Relaxed surfaces of MgPd2In3 (Fd-3m)

Miller indices refer to the conventional cell with roughly a = 12.5 Å. A slab's termination, or an adsorbate's site, needn't be the most stable one. Unless it was free, the lattice is the bulk crystal's, which may come from another functional.

A (111) slab (48 In, 16 Mg and 32 Pd atoms), relaxed in r2SCAN:
96
Lattice="8.6815 0 0 0 15.0368 0 0 0 28.5168" pbc="T T F"
Mg 2.17 1.026 7.392
In 2.17 3.972 7.524
In 4.462 7.563 7.473
In 8.56 7.563 7.473
In 6.511 11.45 7.606
In 4.956 14.596 7.67
In 8.067 14.596 7.67
Pd 2.17 6.446 8.571
In 4.86 4.755 8.97
In 8.162 4.755 8.97
In 2.17 9.343 9.029
In 6.511 1.756 9.222
Pd 0.606 2.275 9.227
Pd 3.735 2.275 9.227
In 0.413 12.167 9.242
In 3.928 12.167 9.242
Pd 2.17 14.261 9.249
Pd 6.511 6.958 9.284
Pd 4.935 9.575 9.291
Pd 8.087 9.575 9.291
Pd 6.511 13.763 10.138
Mg 2.17 4.308 10.605
Mg 0.369 7.272 10.621
Mg 3.971 7.272 10.621
Mg 0.031 0.017 10.666
Mg 4.31 0.017 10.666
Mg 6.511 11.203 10.712
Pd 2.17 1.498 11.656
Pd 6.511 8.599 11.728
In 4.794 2.934 11.764
In 8.228 2.934 11.764
In 6.511 5.687 11.8
In 0.536 10.136 11.823
In 3.805 10.136 11.823
In 2.17 13.124 11.855
Pd 6.511 0.864 12.218
Pd 4.771 12.677 12.248
Pd 8.252 12.677 12.248
Pd 0.502 5.348 12.576
Pd 3.839 5.348 12.576
Pd 2.17 8.059 12.588
In 0.513 0.341 13.537
In 3.828 0.341 13.537
In 6.511 10.649 13.587
In 2.17 3.296 13.699
In 4.806 7.751 13.707
In 8.216 7.751 13.707
Mg 6.511 13.815 13.937
Mg 2.17 6.234 14.58
In 6.511 1.716 14.818
In 0.465 12.298 14.809
In 3.876 12.298 14.809
In 2.17 9.4 14.93
In 4.854 4.671 14.979
In 8.168 4.671 14.979
Pd 6.511 11.99 15.929
Pd 4.843 14.701 15.941
Pd 8.18 14.701 15.941
Pd 2.17 4.149 16.299
Pd 0.43 7.372 16.269
Pd 3.911 7.372 16.269
In 6.511 6.925 16.662
In 4.876 9.913 16.693
In 8.146 9.913 16.693
In 2.17 14.362 16.717
In 0.454 2.079 16.753
In 3.887 2.079 16.753
Pd 2.17 11.45 16.789
Pd 6.511 3.514 16.86
Mg 2.17 8.846 17.805
Mg 6.511 0.704 17.911
Mg 4.371 4.995 17.851
Mg 8.651 4.995 17.851
Mg 4.71 12.777 17.896
Mg 8.312 12.777 17.896
Pd 2.17 6.286 18.379
Pd 0.595 10.474 19.226
Pd 3.746 10.474 19.226
Pd 2.17 13.091 19.232
Pd 4.946 2.737 19.29
Pd 8.076 2.737 19.29
In 2.17 3.256 19.295
Pd 6.511 5.788 19.268
In 4.753 7.882 19.275
In 8.269 7.882 19.275
In 0.52 0.257 19.547
In 3.821 0.257 19.547
In 6.511 10.706 19.488
Pd 6.511 13.603 19.946
In 0.615 5.453 20.847
In 3.726 5.453 20.847
In 2.17 8.599 20.911
In 6.511 1.04 20.993
In 0.121 12.486 21.044
In 4.219 12.486 21.044
Mg 6.511 3.986 21.125

A (111) slab (24 In, 8 Mg and 16 Pd atoms), relaxed in r2SCAN with the first 20 atoms held:
48
Lattice="8.6815 0 0 -4.3407 7.5184 0 0 0 27.9798" pbc="T T F"
Pd 6.511 1.253 11.869
In 0.427 2.753 11.949
In 3.913 2.753 11.949
In 2.17 5.772 11.949
Pd 2.17 0.671 12.28
Pd -0.504 5.303 12.28
Pd 4.845 5.303 12.28
In 4.768 0.247 13.721
In 8.254 0.247 13.721
In 6.511 3.266 13.721
Mg -2.17 6.265 14.258
In 2.17 1.747 14.795
In 0.427 4.765 14.795
In 3.913 4.765 14.795
Pd -2.17 4.342 16.236
Pd -3.836 7.227 16.236
Pd -0.504 7.227 16.236
In -0.427 2.259 16.568
In 4.768 2.259 16.568
In 2.17 6.759 16.568
Mg 6.511 1.253 7.325
In -2.17 4.353 7.649
In -3.827 7.222 7.649
In -0.514 7.222 7.649
Pd -0.576 2.173 9.237
Pd 4.917 2.173 9.237
Pd 2.17 6.931 9.237
In 2.17 1.819 9.278
In 0.49 4.729 9.278
In 3.851 4.729 9.278
Pd -2.17 6.265 9.955
Mg -2.17 3.761 10.701
Mg -4.339 7.517 10.701
Mg -0.002 7.517 10.701
Pd 2.17 3.759 16.711
Mg 2.17 0.995 17.877
Mg -0.224 5.141 17.877
Mg 4.564 5.141 17.877
Pd 0.594 2.849 19.185
Pd 3.747 2.849 19.185
Pd 2.17 5.58 19.185
In 4.835 0.285 19.32
In 8.187 0.285 19.32
In 6.511 3.188 19.32
Pd -2.17 6.265 19.696
In 2.17 1.303 20.911
In 0.043 4.987 20.911
In 4.297 4.987 20.911

A (110) slab (36 In, 12 Mg and 24 Pd atoms), relaxed in r2SCAN with the first 24 atoms held:
72
Lattice="8.6815 0 0 0 12.2775 0 0 0 25.6961" pbc="T T F"
Mg 0 0 11.511
Mg 4.341 0 11.511
In 6.511 2.139 11.511
Pd 0.504 2.713 11.511
Pd 3.836 2.713 11.511
In 2.17 5.209 11.511
In 6.511 7.069 11.511
Pd 4.845 9.565 11.511
Pd 8.177 9.565 11.511
In 2.17 10.138 11.511
Pd 2.17 0.357 13.177
Pd 6.511 11.921 13.177
In 4.768 4.604 13.254
In 8.254 4.604 13.254
In 0.427 7.673 13.254
In 3.913 7.673 13.254
Mg 2.17 3.069 13.681
Mg 6.511 9.208 13.681
In 4.768 1.535 14.109
In 8.254 1.535 14.109
In 0.427 10.743 14.109
In 3.913 10.743 14.109
Pd 2.17 5.782 14.185
Pd 6.511 6.495 14.185
In 2.17 1.57 6.659
In 6.511 10.707 6.659
In 6.511 3.773 6.861
In 2.17 8.504 6.861
Mg 0 6.139 7.051
Mg 4.341 6.139 7.051
Pd 0.484 3.574 7.452
Pd 3.857 3.574 7.452
Pd 4.825 8.703 7.452
Pd 8.197 8.703 7.452
In 4.878 1.416 8.736
In 8.144 1.416 8.736
In 0.537 10.862 8.736
In 3.803 10.862 8.736
Pd 2.17 5.696 8.822
Pd 6.511 6.582 8.822
Mg 2.17 3.019 9.416
Mg 6.511 9.258 9.416
In 4.874 4.596 9.769
In 8.148 4.596 9.769
In 0.533 7.682 9.769
In 3.808 7.682 9.769
Pd 2.17 0.44 9.995
Pd 6.511 11.838 9.995
In 2.17 1.001 15.831
Mg 0 6.139 15.822
Mg 4.341 6.139 15.822
In 6.511 11.277 15.831
Pd 0.54 3.399 15.865
Pd 3.8 3.399 15.865
In 6.511 3.877 15.886
In 2.17 8.4 15.886
Pd 4.881 8.878 15.865
Pd 8.141 8.878 15.865
Pd 2.17 5.615 17.276
Pd 6.511 6.662 17.276
In 4.75 1.61 18.06
In 8.272 1.61 18.06
In 0.409 10.668 18.06
In 3.932 10.668 18.06
Mg 2.17 3.14 18.176
Mg 6.511 9.137 18.176
Pd 2.17 0.396 18.327
Pd 6.511 11.882 18.327
In 4.882 4.686 18.458
In 8.14 4.686 18.458
In 0.541 7.592 18.458
In 3.8 7.592 18.458

A (100) slab (24 In, 8 Mg and 16 Pd atoms), relaxed in r2SCAN with the first 19 atoms held:
48
Lattice="8.6815 0 0 0 8.6815 0 0 0 26.0129" pbc="T T F"
Pd 2.17 2.675 10.813
Pd 2.17 6.007 10.813
Mg 0 4.341 11.17
Mg 4.341 4.341 11.17
Pd 6.511 2.675 11.526
Pd 6.511 6.007 11.526
In 6.511 0 12.1
In 0.427 1.743 12.704
In 3.913 1.743 12.704
In 0.427 6.939 12.704
In 3.913 6.939 12.704
In 2.17 4.341 13.309
Pd 4.845 4.341 13.882
Pd 8.177 4.341 13.882
Mg 6.511 2.17 14.239
Mg 6.511 6.511 14.239
Pd 4.845 0 14.595
Pd 8.177 0 14.595
In 2.17 0 15.169
In 6.511 0 7.467
Mg 2.17 2.22 7.839
Mg 2.17 6.462 7.839
Pd 0.597 0 8.016
Pd 3.744 0 8.016
In 6.511 4.341 8.327
Pd 0.697 4.341 8.724
Pd 3.644 4.341 8.724
In 4.851 1.936 9.452
In 8.171 1.936 9.452
In 4.851 6.746 9.452
In 8.171 6.746 9.452
In 2.17 0 10.256
In 0.378 2.587 15.783
In 3.963 2.587 15.783
In 0.378 6.095 15.783
In 3.963 6.095 15.783
In 6.511 4.341 16.394
Pd 6.511 1.461 16.79
Pd 6.511 7.221 16.79
Mg 0.017 0 17.621
Mg 4.324 0 17.621
Pd 2.17 1.721 17.568
Pd 2.17 6.96 17.568
In 2.17 4.341 18.222
In 4.943 2.802 18.805
In 8.079 2.802 18.805
In 4.943 5.88 18.805
In 8.079 5.88 18.805

A (331) slab (48 In, 16 Mg and 32 Pd atoms), relaxed in r2SCAN with the first 37 atoms held:
96
Lattice="8.6815 0 0 4.3407 18.9208 0 0 0 25.5247" pbc="T T F"
In 3.913 9.061 10.886
In 9.109 9.061 10.886
Pd 3.836 16.582 10.904
Pd 9.186 16.582 10.904
In 6.511 16.024 11.036
In 4.768 2.889 11.462
In 8.254 2.889 11.462
Mg 2.17 4.481 11.526
Mg 4.341 13.942 11.526
Mg 8.681 13.942 11.526
In 4.768 6.073 11.59
In 8.254 6.073 11.59
In 10.852 11.86 12.017
Pd 4.845 11.301 12.149
Pd 8.177 11.301 12.149
In 4.768 18.823 12.167
In 8.254 18.823 12.167
Pd 2.17 1.957 12.64
In 6.511 8.872 12.721
Pd 6.511 1.262 12.803
Mg 10.852 17.427 12.935
In 2.17 7.061 13.148
Pd 10.852 14.671 13.066
Pd 6.511 13.977 13.23
Pd 3.836 4.632 13.721
Pd 9.186 4.632 13.721
In 4.768 16.031 13.703
In 8.254 16.031 13.703
In 6.511 4.074 13.852
Mg 4.341 1.992 14.343
Mg 8.681 1.992 14.343
In 3.913 9.86 14.279
In 9.109 9.86 14.279
Mg 6.511 11.452 14.343
In 3.913 13.044 14.407
In 9.109 13.044 14.407
In 6.511 18.83 14.834
In 6.508 9.478 6.5
Mg 2.169 3.533 7.289
Pd 2.169 0.801 7.644
Pd 6.511 0.025 7.81
In 4.742 2.03 7.789
In 8.278 2.03 7.789
In 2.168 8.844 7.786
Pd 2.169 6.07 7.933
In 8.277 17.822 8.337
Pd 4.689 9.456 8.357
Pd 8.328 9.455 8.357
In 4.743 17.829 8.354
Mg 4.585 6.818 8.528
Mg 8.434 6.817 8.527
In 4.874 14.781 8.63
In 8.155 14.782 8.632
Mg 10.853 16.308 8.637
In 6.51 4.503 8.987
In 3.83 11.917 9.09
In 9.175 11.918 9.091
Pd 3.852 4.263 9.309
Pd 9.166 4.261 9.308
Pd 10.848 13.969 9.917
In 2.169 1.912 9.969
Mg 6.509 10.538 10.001
Pd 6.512 13.153 10.208
Pd 6.511 7.705 10.252
In 10.847 18.919 10.382
Pd 2.173 7.02 10.488
In 4.829 6.859 14.998
In 8.195 6.858 15.003
Pd 9.209 18.258 14.966
Pd 12.495 18.26 14.966
Pd 6.512 9.005 15.405
In 10.853 15.914 15.449
Pd 2.171 8.226 15.599
Pd 2.172 2.743 15.708
Mg 2.171 5.387 15.837
Pd 6.512 1.88 15.943
In 6.515 13.978 16.258
Pd 4.837 11.551 16.434
Pd 8.189 11.55 16.434
In 4.767 3.934 16.714
In 8.257 3.936 16.713
In 10.854 10.876 17.045
In 0.531 1.022 17.249
In 3.809 1.017 17.252
In 4.839 16.762 17.339
In 8.183 16.753 17.333
Mg 10.851 18.433 17.256
Mg 4.679 9.025 17.353
Mg 8.348 9.025 17.35
Pd 3.95 6.459 17.51
Pd 9.078 6.46 17.513
In 3.786 13.63 17.779
In 9.247 13.628 17.776
Pd 10.855 15.762 18.008
In 6.514 6.391 18.068
In 2.174 8.064 18.67

A (100) slab (48 In, 16 Mg and 32 Pd atoms), relaxed in r2SCAN:
96
Lattice="12.2775 0 0 0 12.2775 0 0 0 26.6175" pbc="T T F"
In 10.817 5.437 7.41
In 0.701 7.6 7.41
In 8.507 7.747 7.41
In 10.669 9.91 7.41
In 1.612 4.526 7.831
In 7.596 10.82 7.831
Mg 0.074 0.054 8.426
Mg 9.134 3.015 8.426
Mg 6.084 6.065 8.426
Mg 3.124 9.282 8.426
Pd 9.647 0.198 8.516
Pd 11.839 2.871 8.516
Pd 3.267 6.577 8.516
Pd 5.941 8.77 8.516
In 4.604 1.535 8.859
Pd 6.603 3.534 9.324
Pd 8.679 5.609 9.265
Pd 0.529 9.738 9.265
Pd 2.605 11.813 9.324
In 10.743 7.673 9.768
In 7.501 0.965 9.964
In 1.707 2.105 9.964
In 4.034 4.432 9.964
In 5.174 10.915 9.964
In 11.312 4.654 10.419
In 1.485 7.104 10.419
In 7.723 8.243 10.419
In 10.173 10.693 10.419
In 10.743 1.535 10.709
In 4.604 7.673 10.709
Pd 8.841 3.4 11.38
Pd 6.47 5.772 11.38
Pd 2.738 9.575 11.38
Pd 0.367 11.947 11.38
Mg 3.172 0.102 11.735
Mg 6.037 2.967 11.735
Mg 9.15 6.081 11.873
Mg 0.058 9.266 11.873
Pd 5.868 0.27 12.103
Pd 3.34 2.799 12.103
Pd 11.797 6.619 12.318
Pd 9.689 8.727 12.318
In 1.439 4.7 12.651
In 7.769 10.647 12.651
In 8.34 1.415 13.158
In 0.868 1.655 13.158
In 4.484 5.271 13.158
In 4.724 10.076 13.158
In 10.623 3.937 13.459
In 7.007 7.553 13.459
In 2.202 7.793 13.459
In 10.863 11.41 13.459
In 7.578 4.508 13.966
In 1.63 10.838 13.966
Pd 3.55 0.481 14.299
Pd 5.658 2.589 14.299
Pd 9.478 6.409 14.514
Pd 12.007 8.938 14.514
Mg 3.011 3.127 14.745
Mg 6.197 12.219 14.745
Mg 12.175 6.241 14.882
Mg 9.31 9.106 14.882
Pd 0.331 3.436 15.237
Pd 2.702 5.808 15.237
Pd 6.506 9.539 15.237
Pd 8.877 11.91 15.237
In 10.743 1.535 15.909
In 4.604 7.673 15.909
In 1.585 0.965 16.198
In 7.624 2.104 16.198
In 5.173 4.554 16.198
In 4.035 10.793 16.198
In 10.173 4.776 16.653
In 7.846 7.103 16.653
In 1.362 8.243 16.653
In 11.313 10.57 16.653
In 4.604 1.535 16.849
Pd 0.465 5.674 17.293
Pd 8.744 9.673 17.293
Pd 2.54 3.599 17.353
Pd 6.668 11.748 17.353
In 10.743 7.673 17.759
Pd 12.079 0.438 18.101
Pd 9.406 2.631 18.101
Pd 5.7 6.337 18.101
Pd 3.508 9.01 18.101
Mg 12.223 3.143 18.191
Mg 2.996 6.193 18.191
Mg 6.212 9.154 18.191
Mg 9.262 12.204 18.191
In 7.751 4.682 18.786
In 1.457 10.665 18.786
In 2.368 1.461 19.208
In 6.84 1.609 19.208
In 4.678 3.771 19.208
In 4.53 11.576 19.208
